Relaxed surfaces of LaPd2Ga (Pnma)

Miller indices refer to the conventional cell with roughly a = 7.7 Å, b = 7.0 Å, c = 5.9 Å. A slab's termination, or an adsorbate's site, needn't be the most stable one. Unless it was free, the lattice is the bulk crystal's, which may come from another functional.

A (101) slab with O added as an adsorbate (8 Ga, 8 La, 1 O and 16 Pd atoms), relaxed in RPBE with the first 17 atoms held:
33
Lattice="7.1836 0 0 0 9.8088 0 0 0 23.9803" pbc="T T F"
La 5.388 7.892 6.783
La 1.796 3.265 7.005
Pd 4.018 0.914 7.298
Pd 6.757 0.914 7.298
Ga 1.796 6.524 7.271
Ga 5.388 3.114 7.845
Pd 3.954 5.305 8.054
Pd 6.821 5.305 8.054
Ga 1.796 0.378 8.351
Pd 0.361 8.097 8.818
Pd 3.231 8.097 8.818
Pd 0.384 2.669 9.554
Pd 3.208 2.669 9.554
Ga 5.388 6.98 9.736
La 5.388 0.429 9.905
La 1.796 5.662 10.353
La 5.388 4.146 11.128
La 1.83 9.404 11.625
Ga 1.975 2.822 11.803
Pd 4.021 7.116 11.89
Pd 6.842 7.191 11.895
Pd 6.883 1.797 12.354
Pd 4.039 1.644 12.726
Pd 0.52 4.61 13.115
Ga 5.648 9.546 13.269
Pd 3.411 4.42 13.506
Ga 2.023 6.646 13.621
Pd 3.358 8.85 14.145
Ga 5.606 3.195 14.247
Pd 0.598 8.679 14.272
La 5.426 6.597 14.455
La 1.365 1.953 14.981
O 6.736 2.698 15.714

A (101) slab with O added as an adsorbate (8 Ga, 8 La, 1 O and 16 Pd atoms), relaxed in RPBE with the first 17 atoms held:
33
Lattice="7.1836 0 0 0 9.8088 0 0 0 23.9803" pbc="T T F"
La 5.388 7.892 6.783
La 1.796 3.265 7.005
Pd 4.018 0.914 7.298
Pd 6.757 0.914 7.298
Ga 1.796 6.524 7.271
Ga 5.388 3.114 7.845
Pd 3.954 5.305 8.054
Pd 6.821 5.305 8.054
Ga 1.796 0.378 8.351
Pd 0.361 8.097 8.818
Pd 3.231 8.097 8.818
Pd 0.384 2.669 9.554
Pd 3.208 2.669 9.554
Ga 5.388 6.98 9.736
La 5.388 0.429 9.905
La 1.796 5.662 10.353
La 5.388 4.146 11.128
La 1.875 9.4 11.691
Ga 1.895 2.77 11.779
Pd 6.852 7.298 11.887
Pd 4.074 7.131 12.023
Pd 3.979 1.638 12.721
Pd 6.851 1.771 12.701
Pd 0.546 4.748 12.881
Ga 5.522 9.362 13.142
Pd 3.341 4.537 13.45
Ga 2.024 6.755 13.699
Ga 5.337 3.225 14.238
Pd 0.529 8.813 14.303
Pd 3.314 8.884 14.261
La 5.846 6.299 14.679
La 1.246 2.797 14.985
O 6.668 4.126 15.527

A (101) slab (8 Ga, 8 La and 16 Pd atoms), relaxed in RPBE with the first 17 atoms held:
32
Lattice="7.1836 0 0 0 9.8088 0 0 0 23.9803" pbc="T T F"
La 5.388 7.892 6.783
La 1.796 3.265 7.005
Pd 4.018 0.914 7.298
Pd 6.757 0.914 7.298
Ga 1.796 6.524 7.271
Ga 5.388 3.114 7.845
Pd 3.954 5.305 8.054
Pd 6.821 5.305 8.054
Ga 1.796 0.378 8.351
Pd 0.361 8.097 8.818
Pd 3.231 8.097 8.818
Pd 0.384 2.669 9.554
Pd 3.208 2.669 9.554
Ga 5.388 6.98 9.736
La 5.388 0.429 9.905
La 1.796 5.662 10.353
La 5.388 4.146 11.128
La 1.804 9.381 11.572
Ga 1.798 2.834 11.742
Pd 3.983 7.127 11.93
Pd 6.805 7.132 11.923
Pd 3.957 1.71 12.662
Pd 6.827 1.707 12.656
Ga 5.389 9.433 13.14
Pd 0.369 4.5 13.424
Pd 3.236 4.5 13.422
Ga 1.801 6.694 13.631
Ga 5.395 3.279 14.209
Pd 0.429 8.891 14.183
Pd 3.168 8.889 14.186
La 5.397 6.538 14.477
La 1.798 1.908 14.696
